Relaxed structures from a DFT study of Cu substituting for Ni at the Σ9 (221)[1-10] symmetric tilt grain boundary in CsCl-type NiAl

They can include metastable forms and reference structures, such as a clean host or a free molecule. Learned potentials proposed many of the starting structures, and made any amorphous part.

A periodic cell (Al84CuNi83), relaxed in r2SCAN with the first 21 atoms held:
168
Lattice="6.075 6.075 0 -6.075 6.075 0 0 0 27.7289" pbc="T T T"
Al -4.05 4.291 0.31
Al 0 4.291 0.31
Al 4.05 4.291 0.31
Ni 0 2.107 1.282
Ni -4.05 6.519 1.345
Ni 0 6.519 1.345
Ni 4.05 6.519 1.345
Ni -2.025 8.182 1.282
Ni 2.025 8.182 1.282
Ni -2.025 4.365 26.165
Ni 2.025 4.366 26.165
Ni 0 10.44 26.165
Ni -4.05 5.968 26.339
Ni 0 5.968 26.339
Ni 4.05 5.968 26.339
Al -2.025 2.268 27.45
Al 2.025 2.268 27.45
Al 0 8.343 27.45
Al 0 0.327 27.491
Al -2.025 6.402 27.491
Al 2.025 6.402 27.491
Al -2.025 5.588 2.284
Al 2.025 5.588 2.284
Al 0 11.663 2.284
Al -2.025 2.739 2.742
Al 2.024 2.739 2.741
Ni -4.052 4.206 2.738
Ni -0.002 4.206 2.738
Ni 4.048 4.206 2.738
Al -0.001 8.814 2.741
Ni -0.001 1.595 3.662
Ni -2.026 7.67 3.66
Ni 2.024 7.67 3.66
Al -4.05 6.266 4.006
Al 0 6.264 4.007
Al 4.049 6.266 4.006
Ni -2.027 4.817 4.535
Ni 2.024 4.817 4.535
Ni -0.001 10.892 4.533
Al -0.001 3.528 5.038
Al -2.026 9.603 5.039
Al 2.025 9.603 5.039
Ni -2.026 2.172 5.438
Ni 2.025 2.172 5.438
Ni -0.001 8.248 5.432
Al -0.001 0.811 5.954
Al -2.025 6.886 5.953
Al 2.024 6.886 5.953
Ni -4.051 5.549 6.413
Ni -0.001 5.548 6.415
Ni 4.049 5.549 6.412
Al -2.027 4.194 6.915
Al 2.023 4.194 6.915
Al -0.001 10.27 6.912
Ni -0.002 2.843 7.398
Ni -2.027 8.917 7.398
Ni 2.023 8.917 7.398
Al -4.052 7.582 7.838
Al -0.002 7.582 7.831
Al 4.048 7.582 7.838
Ni -0.002 0.15 8.358
Ni -2.027 6.224 8.358
Ni 2.023 6.225 8.358
Al -4.055 4.874 8.791
Al -0.003 4.871 8.795
Al 4.05 4.874 8.791
Ni -2.028 3.557 9.308
Ni 2.023 3.557 9.308
Ni -0.002 9.628 9.298
Al -0.003 2.146 9.777
Al -2.031 8.215 9.777
Al 2.025 8.215 9.777
Ni -0.003 6.871 10.14
Ni -4.06 6.871 10.153
Ni 4.055 6.871 10.153
Al -2.052 5.594 10.855
Al 2.046 5.594 10.855
Al -0.003 11.676 10.877
Ni -4.055 4.122 11.098
Ni -0.003 4.135 11.107
Ni 4.05 4.122 11.098
Al -0.004 8.922 11.642
Al -2.03 2.823 11.652
Al 2.022 2.823 11.651
Ni -0.005 1.726 12.3
Ni -2.018 7.79 12.302
Ni 2.009 7.79 12.303
Cu -0.004 6.207 12.438
Ni -4.058 6.199 12.463
Ni 4.05 6.199 12.463
Al -0.005 3.777 13.616
Al -2.063 5.755 13.638
Al 2.054 5.755 13.639
Al -2.021 9.891 13.588
Al 2.012 9.89 13.589
Al -0.004 11.842 13.627
Al -4.045 7.866 14.177
Al -0.004 7.9 14.194
Al 4.035 7.866 14.177
Ni -2.027 3.978 15.152
Ni 2.018 3.978 15.151
Ni -4.059 5.641 15.215
Ni 4.05 5.642 15.215
Ni -0.004 5.652 15.179
Ni -0.005 10.069 15.162
Al -0.004 0.504 16.154
Al -2.025 6.569 16.151
Al 2.017 6.569 16.151
Al -0.003 3.35 16.62
Ni -4.049 7.956 16.607
Ni -0.002 7.951 16.611
Ni 4.045 7.955 16.607
Al -2.028 9.423 16.615
Al 2.022 9.423 16.615
Ni -2.028 4.493 17.533
Ni 2.025 4.493 17.533
Ni -0.002 10.571 17.533
Al -4.053 5.899 17.876
Al -0.003 5.895 17.878
Al 4.047 5.899 17.876
Ni -0.003 1.277 18.403
Ni -2.026 7.347 18.401
Ni 2.02 7.346 18.401
Al -2.029 2.561 18.909
Al 2.024 2.561 18.909
Al -0.003 8.637 18.909
Ni -0.002 3.917 19.311
Ni -2.026 9.994 19.309
Ni 2.023 9.994 19.309
Al -2.027 5.279 19.825
Al 2.023 5.279 19.825
Al -0.002 11.356 19.825
Ni -4.051 6.616 20.282
Ni -0.002 6.616 20.281
Ni 4.047 6.616 20.282
Al -0.003 1.896 20.783
Al -2.027 7.972 20.782
Al 2.022 7.972 20.782
Ni -2.028 3.249 21.269
Ni 2.022 3.249 21.269
Ni -0.003 9.326 21.268
Al -4.053 4.587 21.709
Al -0.003 4.586 21.71
Al 4.047 4.587 21.709
Ni -2.028 5.943 22.231
Ni 2.021 5.943 22.232
Ni -0.004 12.018 22.232
Al -4.052 7.294 22.659
Al -0.003 7.295 22.658
Al 4.047 7.294 22.659
Ni -0.002 2.535 23.172
Ni -2.028 8.61 23.172
Ni 2.023 8.61 23.172
Al -2.027 3.951 23.646
Al 2.023 3.951 23.646
Al -0.002 10.026 23.646
Ni -4.053 5.306 24.027
Ni -0.002 5.307 24.026
Ni 4.048 5.306 24.027
Al -0.002 0.494 24.747
Al -2.027 6.57 24.747
Al 2.023 6.57 24.747
Ni -4.053 8.037 24.963
Ni -0.003 8.037 24.963
Ni 4.048 8.037 24.963
Al -0.001 3.271 25.512
Al -2.026 9.346 25.512
Al 2.024 9.346 25.512

A periodic cell (Al84CuNi83), relaxed in r2SCAN with the first 21 atoms held:
168
Lattice="6.075 6.075 0 -6.075 6.075 0 0 0 27.7289" pbc="T T T"
Al -4.05 4.291 0.31
Al 0 4.291 0.31
Al 4.05 4.291 0.31
Ni 0 2.107 1.282
Ni -4.05 6.519 1.345
Ni 0 6.519 1.345
Ni 4.05 6.519 1.345
Ni -2.025 8.182 1.282
Ni 2.025 8.182 1.282
Ni -2.025 4.365 26.165
Ni 2.025 4.366 26.165
Ni 0 10.44 26.165
Ni -4.05 5.968 26.339
Ni 0 5.968 26.339
Ni 4.05 5.968 26.339
Al -2.025 2.268 27.45
Al 2.025 2.268 27.45
Al 0 8.343 27.45
Al 0 0.327 27.491
Al -2.025 6.402 27.491
Al 2.025 6.402 27.491
Al -2.025 5.58 2.281
Al 2.025 5.58 2.281
Al 0 11.655 2.281
Al -2.026 2.733 2.743
Al 2.024 2.733 2.743
Ni -4.053 4.2 2.738
Ni -0.002 4.201 2.737
Ni 4.048 4.2 2.738
Al -0.001 8.807 2.744
Ni -0.001 1.584 3.657
Ni -2.026 7.658 3.658
Ni 2.024 7.658 3.658
Al -4.051 6.256 4.005
Al -0.001 6.255 4.005
Al 4.05 6.256 4.005
Ni -2.027 4.804 4.531
Ni 2.024 4.804 4.531
Ni -0.002 10.878 4.531
Al -0.001 3.516 5.035
Al -2.026 9.59 5.037
Al 2.024 9.59 5.037
Ni -2.026 2.159 5.436
Ni 2.023 2.159 5.436
Ni -0.001 8.234 5.436
Al -0.001 0.797 5.951
Al -2.026 6.872 5.952
Al 2.024 6.872 5.952
Ni -4.051 5.536 6.408
Ni -0.001 5.536 6.41
Ni 4.05 5.536 6.408
Al -2.027 4.18 6.909
Al 2.023 4.179 6.909
Al -0.002 10.253 6.91
Ni -0.003 2.825 7.394
Ni -2.028 8.899 7.397
Ni 2.023 8.899 7.397
Al -4.052 7.564 7.836
Al -0.002 7.565 7.836
Al 4.047 7.564 7.836
Ni -0.002 0.131 8.356
Ni -2.027 6.206 8.36
Ni 2.023 6.206 8.36
Al -4.053 4.855 8.782
Al -0.003 4.855 8.784
Al 4.048 4.854 8.782
Ni -2.028 3.54 9.297
Ni 2.023 3.54 9.297
Ni -0.002 9.616 9.302
Al -0.003 2.121 9.772
Al -2.028 8.196 9.778
Al 2.021 8.196 9.779
Ni -4.053 6.837 10.149
Ni -0.003 6.84 10.148
Ni 4.047 6.837 10.149
Al -2.029 5.584 10.883
Al 2.023 5.584 10.884
Al -0.003 11.66 10.885
Ni -4.052 4.117 11.085
Ni -0.003 4.112 11.086
Ni 4.048 4.117 11.085
Al -2.029 2.796 11.629
Al 2.021 2.796 11.629
Al -0.004 8.879 11.636
Ni -0.004 1.732 12.3
Ni -2.025 7.801 12.321
Ni 2.016 7.802 12.322
Ni -4.051 6.192 12.471
Ni -0.004 6.174 12.454
Ni 4.043 6.192 12.471
Al -0.004 3.82 13.584
Al -2.022 5.766 13.632
Al 2.014 5.766 13.632
Al -2.077 9.91 13.552
Al 2.068 9.91 13.552
Al -0.004 11.878 13.627
Al -0.005 7.834 14.148
Al -4.05 7.877 14.173
Al 4.041 7.877 14.173
Ni -2.038 3.988 15.155
Ni 2.03 3.988 15.156
Ni -4.073 5.635 15.213
Ni -0.004 5.64 15.22
Ni 4.065 5.636 15.213
Cu -0.004 10.049 15.178
Al -2.032 6.59 16.146
Al 2.025 6.59 16.146
Al -0.003 0.552 16.153
Al -0.003 3.367 16.617
Ni -4.057 7.963 16.604
Ni -0.002 7.97 16.59
Ni 4.053 7.963 16.604
Al -2.054 9.423 16.678
Al 2.048 9.423 16.678
Ni -2.015 4.519 17.533
Ni 2.012 4.519 17.533
Ni -0.002 10.604 17.529
Al -4.05 5.915 17.878
Al -0.003 5.919 17.878
Al 4.044 5.915 17.878
Ni -0.003 1.285 18.409
Ni -2.027 7.363 18.398
Ni 2.021 7.363 18.398
Al -2.026 2.579 18.906
Al 2.022 2.579 18.906
Al -0.002 8.656 18.897
Ni -0.001 3.934 19.314
Ni -2.026 10.011 19.312
Ni 2.023 10.011 19.312
Al -2.026 5.294 19.826
Al 2.022 5.294 19.826
Al -0.002 11.369 19.828
Ni -4.052 6.631 20.282
Ni -0.001 6.634 20.279
Ni 4.048 6.631 20.282
Al -0.002 1.91 20.785
Al -2.027 7.985 20.78
Al 2.023 7.986 20.78
Ni -2.026 3.263 21.268
Ni 2.021 3.262 21.268
Ni -0.002 9.337 21.263
Al -4.052 4.599 21.71
Al -0.002 4.6 21.709
Al 4.048 4.599 21.71
Ni -2.028 5.956 22.232
Ni 2.022 5.956 22.232
Ni -0.003 12.03 22.236
Al -4.052 7.305 22.658
Al -0.002 7.306 22.656
Al 4.048 7.305 22.658
Ni -0.002 2.546 23.173
Ni -2.028 8.62 23.171
Ni 2.023 8.62 23.171
Al -2.026 3.96 23.646
Al 2.023 3.961 23.646
Al -0.002 10.033 23.645
Ni -4.053 5.316 24.025
Ni -0.002 5.318 24.024
Ni 4.048 5.316 24.025
Al -0.001 0.501 24.749
Al -2.027 6.576 24.748
Al 2.024 6.576 24.748
Ni -4.053 8.042 24.963
Ni -0.003 8.041 24.963
Ni 4.048 8.042 24.962
Al -0.001 3.278 25.51
Al -2.026 9.352 25.51
Al 2.024 9.352 25.51

A periodic cell (Al84CuNi83), relaxed in r2SCAN with the first 21 atoms held:
168
Lattice="6.075 6.075 0 -6.075 6.075 0 0 0 27.7289" pbc="T T T"
Al -4.05 4.291 0.31
Al 0 4.291 0.31
Al 4.05 4.291 0.31
Ni 0 2.107 1.282
Ni -4.05 6.519 1.345
Ni 0 6.519 1.345
Ni 4.05 6.519 1.345
Ni -2.025 8.182 1.282
Ni 2.025 8.182 1.282
Ni -2.025 4.365 26.165
Ni 2.025 4.366 26.165
Ni 0 10.44 26.165
Ni -4.05 5.968 26.339
Ni 0 5.968 26.339
Ni 4.05 5.968 26.339
Al -2.025 2.268 27.45
Al 2.025 2.268 27.45
Al 0 8.343 27.45
Al 0 0.327 27.491
Al -2.025 6.402 27.491
Al 2.025 6.402 27.491
Al -2.025 5.585 2.283
Al 2.025 5.585 2.283
Al -0.001 11.659 2.283
Al -2.025 2.737 2.743
Al 2.024 2.737 2.741
Ni -4.052 4.203 2.739
Ni -0.002 4.205 2.738
Ni 4.048 4.204 2.738
Al -0.001 8.812 2.742
Ni 0 1.591 3.661
Ni -2.026 7.666 3.661
Ni 2.024 7.666 3.66
Al -4.05 6.262 4.002
Al -0.001 6.262 4.006
Al 4.05 6.262 4.006
Ni -2.027 4.812 4.534
Ni 2.023 4.813 4.532
Ni -0.001 10.886 4.534
Al -0.001 3.524 5.036
Al -2.026 9.599 5.037
Al 2.024 9.597 5.041
Ni -2.025 2.168 5.437
Ni 2.024 2.166 5.437
Ni -0.001 8.243 5.437
Al -0.002 0.804 5.953
Al -2.024 6.879 5.954
Al 2.024 6.883 5.954
Ni -4.05 5.548 6.399
Ni -0.001 5.543 6.412
Ni 4.05 5.543 6.413
Al -2.026 4.188 6.917
Al 2.024 4.186 6.908
Al -0.001 10.263 6.917
Ni 0.002 2.833 7.391
Ni -2.031 8.907 7.392
Ni 2.023 8.915 7.406
Al -4.052 7.576 7.84
Al -0.002 7.578 7.836
Al 4.049 7.579 7.836
Ni -0.001 0.145 8.366
Ni -2.027 6.22 8.366
Ni 2.024 6.201 8.353
Al -4.052 4.882 8.77
Al -0.007 4.861 8.787
Al 4.053 4.861 8.787
Ni -2.04 3.559 9.322
Ni 2.023 3.559 9.302
Ni 0.011 9.633 9.322
Al -0.003 2.14 9.774
Al -2.027 8.214 9.775
Al 2.022 8.189 9.761
Ni 0.011 6.851 10.141
Ni 4.035 6.852 10.14
Ni -4.053 6.868 10.158
Al -2 5.621 10.879
Al 2.023 5.595 10.888
Al -0.03 11.696 10.878
Cu -4.052 4.127 11.141
Ni -0.01 4.126 11.099
Ni 4.057 4.126 11.099
Al -1.991 2.764 11.644
Al 2.022 2.832 11.642
Al -0.041 8.838 11.644
Ni 0.029 1.721 12.32
Ni -2.06 7.796 12.321
Ni 2.022 7.823 12.314
Ni -4.053 6.174 12.471
Ni -0.001 6.21 12.469
Ni 4.044 6.21 12.469
Al 0.002 3.825 13.588
Al -2.027 5.754 13.628
Al 2.022 5.771 13.631
Al -2.035 9.9 13.588
Al -0.005 11.83 13.628
Al 2.021 9.873 13.655
Al -4.053 7.876 14.17
Al -0.017 7.877 14.182
Al 4.058 7.877 14.182
Ni -2.023 3.985 15.162
Ni 2.021 3.988 15.154
Ni -0.003 5.65 15.207
Ni 4.046 5.65 15.208
Ni -4.053 5.653 15.213
Ni -0.008 10.061 15.161
Al -0.003 0.505 16.15
Al -2.027 6.58 16.15
Al 2.022 6.58 16.152
Al -0.001 3.354 16.616
Ni -4.051 7.962 16.604
Ni -0.002 7.96 16.61
Ni 4.05 7.96 16.61
Al -2.028 9.429 16.616
Al 2.023 9.429 16.63
Ni -2.025 4.502 17.535
Ni 2.024 4.499 17.531
Ni -0.003 10.576 17.535
Al -4.053 5.905 17.876
Al -0.002 5.902 17.875
Al 4.047 5.903 17.876
Ni -0.003 1.278 18.403
Ni -2.027 7.351 18.403
Ni 2.022 7.353 18.403
Al -2.027 2.567 18.91
Al 2.023 2.566 18.907
Al -0.002 8.642 18.909
Ni -0.001 3.923 19.31
Ni -2.027 9.997 19.309
Ni 2.023 9.999 19.31
Al -2.027 5.284 19.826
Al 2.023 5.284 19.824
Al -0.003 11.359 19.826
Ni -4.052 6.621 20.281
Ni -0.001 6.62 20.28
Ni 4.048 6.621 20.282
Al -0.002 1.901 20.783
Al -2.027 7.976 20.782
Al 2.023 7.976 20.783
Ni -2.028 3.255 21.269
Ni 2.022 3.254 21.267
Ni -0.003 9.329 21.269
Al -4.053 4.591 21.71
Al -0.002 4.59 21.709
Al 4.047 4.59 21.709
Ni -2.028 5.946 22.231
Ni 2.022 5.947 22.231
Ni -0.003 12.022 22.232
Al -4.052 7.297 22.658
Al -0.002 7.297 22.658
Al 4.048 7.297 22.659
Ni -0.002 2.538 23.172
Ni -2.027 8.613 23.171
Ni 2.022 8.613 23.172
Al -2.027 3.954 23.646
Al 2.023 3.954 23.646
Al -0.002 10.029 23.646
Ni -4.053 5.309 24.026
Ni -0.002 5.31 24.026
Ni 4.048 5.309 24.026
Al -0.002 0.496 24.748
Al -2.027 6.571 24.747
Al 2.024 6.571 24.747
Ni -4.053 8.039 24.963
Ni -0.003 8.038 24.963
Ni 4.048 8.039 24.963
Al -0.001 3.273 25.511
Al -2.026 9.348 25.511
Al 2.024 9.348 25.511

A periodic cell (Al84CuNi83), relaxed in r2SCAN with the first 21 atoms held:
168
Lattice="6.075 6.075 0 -6.075 6.075 0 0 0 27.7289" pbc="T T T"
Al -4.05 4.291 0.31
Al 0 4.291 0.31
Al 4.05 4.291 0.31
Ni 0 2.107 1.282
Ni -4.05 6.519 1.345
Ni 0 6.519 1.345
Ni 4.05 6.519 1.345
Ni -2.025 8.182 1.282
Ni 2.025 8.182 1.282
Ni -2.025 4.365 26.165
Ni 2.025 4.366 26.165
Ni 0 10.44 26.165
Ni -4.05 5.968 26.339
Ni 0 5.968 26.339
Ni 4.05 5.968 26.339
Al -2.025 2.268 27.45
Al 2.025 2.268 27.45
Al 0 8.343 27.45
Al 0 0.327 27.491
Al -2.025 6.402 27.491
Al 2.025 6.402 27.491
Al -2.025 5.587 2.284
Al 2.025 5.586 2.283
Al 0 11.662 2.283
Al -2.025 2.738 2.741
Al 2.024 2.737 2.742
Ni -4.052 4.206 2.736
Ni -0.002 4.205 2.738
Ni 4.047 4.205 2.738
Al -0.001 8.813 2.741
Ni -0.001 1.592 3.661
Ni -2.026 7.667 3.661
Ni 2.024 7.669 3.659
Al -4.05 6.263 4.008
Al 0 6.264 4.005
Al 4.049 6.264 4.005
Ni -2.024 4.817 4.534
Ni 2.023 4.813 4.531
Ni -0.004 10.892 4.534
Al 0 3.526 5.038
Al -2.026 9.601 5.038
Al 2.024 9.605 5.033
Ni -2.026 2.172 5.434
Ni 2.024 2.169 5.435
Ni -0.001 8.247 5.434
Al 2.024 6.885 5.95
Al -0.001 0.809 5.955
Al -2.026 6.884 5.955
Ni -4.051 5.547 6.42
Ni 0.002 5.548 6.411
Ni 4.047 5.548 6.411
Al -2.025 4.193 6.914
Al 2.023 4.19 6.91
Al -0.003 10.268 6.914
Ni -0.001 2.838 7.397
Ni -2.028 8.913 7.398
Ni 2.023 8.921 7.382
Al -4.052 7.579 7.838
Al -0.004 7.581 7.835
Al 4.05 7.581 7.835
Ni 0.001 0.146 8.365
Ni -2.03 6.221 8.365
Ni 2.023 6.219 8.352
Al -4.052 4.87 8.801
Al -0.003 4.87 8.786
Al 4.049 4.87 8.787
Ni -2.027 3.559 9.309
Ni 2.023 3.552 9.299
Ni -0.002 9.634 9.309
Al 2.022 8.218 9.74
Al -0.002 2.143 9.779
Al -2.029 8.218 9.779
Ni -0.004 6.861 10.146
Ni 4.048 6.861 10.147
Ni -4.053 6.872 10.155
Al -2.031 5.602 10.884
Al 2.022 5.583 10.855
Al 0 11.677 10.884
Ni -4.053 4.094 11.115
Ni 0.006 4.141 11.099
Ni 4.04 4.141 11.098
Al -1.998 2.832 11.64
Al 2.021 2.82 11.643
Al -0.034 8.907 11.639
Ni 0.004 1.732 12.316
Ni -2.038 7.808 12.316
Cu 2.021 7.787 12.317
Ni -4.054 6.196 12.466
Ni 0.013 6.227 12.475
Ni 4.028 6.226 12.475
Al 0 3.831 13.586
Al 2.021 5.717 13.632
Al -2.027 5.772 13.629
Al -2.034 9.906 13.586
Al 2.02 9.941 13.606
Al -0.006 11.846 13.629
Al -4.054 7.877 14.176
Al -0.09 7.882 14.199
Al 4.13 7.882 14.199
Ni -2.031 3.989 15.149
Ni -0.003 10.064 15.149
Ni 2.021 3.977 15.165
Ni -4.054 5.66 15.225
Ni -0.003 5.652 15.205
Ni 4.045 5.652 15.205
Al 2.021 6.581 16.148
Al -0.004 0.505 16.157
Al -2.028 6.58 16.157
Al -0.005 3.354 16.615
Ni -4.052 7.961 16.612
Ni -0.001 7.961 16.614
Ni 4.046 7.961 16.614
Al -2.025 9.429 16.615
Al 2.022 9.43 16.613
Ni -2.028 4.499 17.53
Ni 2.023 4.497 17.532
Ni -0.001 10.574 17.53
Al -4.053 5.903 17.878
Al -0.002 5.902 17.876
Al 4.046 5.902 17.876
Ni -0.003 1.276 18.408
Ni -2.028 7.351 18.408
Ni 2.022 7.354 18.401
Al -2.028 2.568 18.911
Al 2.022 2.567 18.911
Al -0.002 8.643 18.911
Ni -0.002 3.923 19.309
Ni -2.026 9.998 19.309
Ni 2.023 9.999 19.312
Al -2.027 5.283 19.825
Al 2.023 5.284 19.824
Al -0.003 11.358 19.825
Ni -4.052 6.62 20.282
Ni -0.002 6.62 20.281
Ni 4.048 6.62 20.281
Al -0.003 1.901 20.785
Al -2.027 7.976 20.785
Al 2.022 7.975 20.782
Ni -2.028 3.254 21.27
Ni 2.022 3.254 21.269
Ni -0.002 9.329 21.27
Al -4.053 4.59 21.71
Al -0.003 4.59 21.709
Al 4.047 4.59 21.709
Ni -2.029 5.946 22.232
Ni 2.021 5.946 22.231
Ni -0.003 12.021 22.232
Al -4.053 7.297 22.659
Al -0.003 7.297 22.659
Al 4.047 7.297 22.659
Ni -0.003 2.538 23.173
Ni -2.027 8.612 23.173
Ni 2.022 8.612 23.172
Al -2.027 3.953 23.647
Al 2.023 3.954 23.647
Al -0.002 10.028 23.647
Ni -4.053 5.308 24.027
Ni -0.002 5.309 24.027
Ni 4.047 5.309 24.027
Al -0.002 0.496 24.748
Al -2.027 6.571 24.748
Al 2.023 6.571 24.747
Ni -4.053 8.039 24.964
Ni -0.003 8.038 24.963
Ni 4.047 8.039 24.963
Al -0.001 3.273 25.512
Al -2.026 9.348 25.512
Al 2.024 9.347 25.512

A periodic cell (Al84CuNi83), relaxed in r2SCAN with the first 21 atoms held:
168
Lattice="6.075 6.075 0 -6.075 6.075 0 0 0 27.7289" pbc="T T T"
Al -4.05 4.291 0.31
Al 0 4.291 0.31
Al 4.05 4.291 0.31
Ni 0 2.107 1.282
Ni -4.05 6.519 1.345
Ni 0 6.519 1.345
Ni 4.05 6.519 1.345
Ni -2.025 8.182 1.282
Ni 2.025 8.182 1.282
Ni -2.025 4.365 26.165
Ni 2.025 4.366 26.165
Ni 0 10.44 26.165
Ni -4.05 5.968 26.339
Ni 0 5.968 26.339
Ni 4.05 5.968 26.339
Al -2.025 2.268 27.45
Al 2.025 2.268 27.45
Al 0 8.343 27.45
Al 0 0.327 27.491
Al -2.025 6.402 27.491
Al 2.025 6.402 27.491
Al -2.025 5.583 2.281
Al 2.025 5.583 2.281
Al 0 11.659 2.281
Al -2.026 2.736 2.742
Al 2.024 2.736 2.742
Ni -4.052 4.204 2.736
Ni -0.002 4.203 2.737
Ni 4.047 4.204 2.736
Al -0.001 8.811 2.741
Ni -0.001 1.589 3.659
Ni -2.026 7.664 3.658
Ni 2.024 7.664 3.658
Al -4.051 6.261 4.003
Al -0.001 6.261 4.004
Al 4.049 6.261 4.004
Ni -2.026 4.81 4.531
Ni 2.023 4.81 4.531
Ni -0.002 10.886 4.529
Al -0.001 3.521 5.036
Al -2.027 9.597 5.035
Al 2.024 9.597 5.035
Ni -2.027 2.165 5.435
Ni 2.024 2.165 5.435
Ni -0.001 8.242 5.433
Al -0.001 0.804 5.951
Al -2.026 6.879 5.95
Al 2.023 6.879 5.951
Ni -4.05 5.543 6.407
Ni -0.001 5.543 6.408
Ni 4.048 5.543 6.407
Al -2.026 4.187 6.91
Al 2.022 4.187 6.91
Al -0.002 10.264 6.906
Ni -0.003 2.832 7.396
Ni -2.028 8.91 7.393
Ni 2.022 8.91 7.393
Al -4.052 7.573 7.835
Al -0.003 7.574 7.833
Al 4.047 7.573 7.835
Ni -0.002 0.141 8.358
Ni -2.026 6.216 8.357
Ni 2.021 6.216 8.357
Al -4.051 4.866 8.782
Al -0.003 4.864 8.783
Al 4.045 4.866 8.782
Ni -2.027 3.549 9.299
Ni 2.022 3.549 9.299
Ni -0.003 9.631 9.29
Al -0.004 2.131 9.774
Al -2.029 8.21 9.77
Al 2.022 8.21 9.77
Ni -0.003 6.851 10.146
Ni -4.053 6.85 10.15
Ni 4.046 6.85 10.15
Al -2.028 5.593 10.877
Al 2.021 5.593 10.878
Al -0.004 11.671 10.88
Ni -4.05 4.128 11.088
Ni -0.003 4.121 11.087
Ni 4.045 4.128 11.088
Al -2.03 2.81 11.636
Al 2.022 2.81 11.636
Al -0.004 8.896 11.61
Ni -0.005 1.731 12.305
Ni -2.023 7.805 12.295
Ni 2.014 7.805 12.295
Ni -4.054 6.202 12.468
Ni -0.004 6.185 12.455
Ni 4.046 6.201 12.469
Al -0.004 3.834 13.579
Al -2.03 5.777 13.624
Al 2.022 5.777 13.625
Al -2.032 9.898 13.579
Al 2.023 9.898 13.58
Al -0.004 11.842 13.627
Al -0.005 7.889 14.105
Al -4.063 7.885 14.172
Al 4.054 7.885 14.172
Ni -2.02 4 15.152
Ni 2.012 4 15.152
Ni -4.075 5.648 15.191
Ni 4.067 5.648 15.191
Ni -0.004 5.685 15.196
Ni -0.004 10.046 15.151
Al -0.003 0.511 16.152
Al -2.063 6.534 16.153
Al 2.056 6.535 16.153
Al -0.002 3.354 16.602
Ni -4.046 7.961 16.603
Cu -0.002 7.979 16.569
Ni 4.043 7.961 16.603
Al -2.063 9.468 16.617
Al 2.058 9.468 16.618
Ni -2.008 4.498 17.547
Ni 2.005 4.499 17.547
Ni -0.002 10.576 17.531
Al -4.056 5.91 17.886
Al -0.003 5.887 17.889
Al 4.05 5.91 17.886
Ni -0.003 1.288 18.403
Ni -2.014 7.363 18.386
Ni 2.009 7.363 18.387
Al -2.033 2.562 18.91
Al 2.028 2.562 18.91
Al -0.002 8.657 18.938
Ni -0.001 3.911 19.32
Ni -2.028 10.003 19.306
Ni 2.025 10.003 19.306
Al -2.028 5.29 19.828
Al 2.023 5.29 19.828
Al -0.002 11.361 19.824
Ni -4.057 6.619 20.29
Ni -0.002 6.624 20.275
Ni 4.054 6.619 20.291
Al -0.002 1.9 20.787
Al -2.027 7.977 20.78
Al 2.023 7.977 20.78
Ni -2.027 3.254 21.267
Ni 2.022 3.254 21.267
Ni -0.003 9.336 21.286
Al -4.05 4.59 21.71
Al -0.002 4.593 21.711
Al 4.045 4.59 21.711
Ni -2.028 5.95 22.233
Ni 2.022 5.951 22.233
Ni -0.003 12.022 22.232
Al -4.052 7.3 22.661
Al -0.002 7.299 22.657
Al 4.048 7.3 22.661
Ni -0.002 2.54 23.174
Ni -2.027 8.615 23.173
Ni 2.023 8.615 23.173
Al -2.026 3.956 23.646
Al 2.023 3.956 23.646
Al -0.002 10.031 23.653
Ni -4.052 5.311 24.025
Ni -0.002 5.313 24.027
Ni 4.048 5.311 24.026
Al -0.001 0.498 24.749
Al -2.027 6.572 24.748
Al 2.024 6.572 24.748
Ni -4.053 8.04 24.964
Ni -0.003 8.038 24.964
Ni 4.047 8.04 24.964
Al -0.001 3.275 25.512
Al -2.026 9.349 25.512
Al 2.025 9.349 25.512
